Relaxed surfaces of Y3Rh2Sb3 (I4/mmm)

Miller indices refer to the conventional cell with roughly a = 4.4 Å, c = 19.8 Å. A slab's termination, or an adsorbate's site, needn't be the most stable one. Unless it was free, the lattice is the bulk crystal's, which may come from another functional.

A (001) slab (4 Rh, 6 Sb and 6 Y atoms, net moment 0.1 μB), relaxed in r2SCAN with the first 6 atoms held:
16
Lattice="4.3933 0 0 0 4.3933 0 0 0 32.3855" pbc="T T F"
Rh 2.197 0 12.676
Rh 0 2.197 12.676
Sb 0 0 14.352
Y 2.197 2.197 14.683
Y 0 0 17.702
Sb 2.197 2.197 17.702
Sb 0 0 7.506
Y 2.197 2.197 7.845
Y 0 0 10.63
Sb 2.197 2.197 11.027
Y 2.197 2.197 20.724
Sb 0 0 21.034
Rh 2.197 0 22.74
Rh 0 2.197 22.74
Sb 2.197 2.197 24.436
Y 0 0 24.652
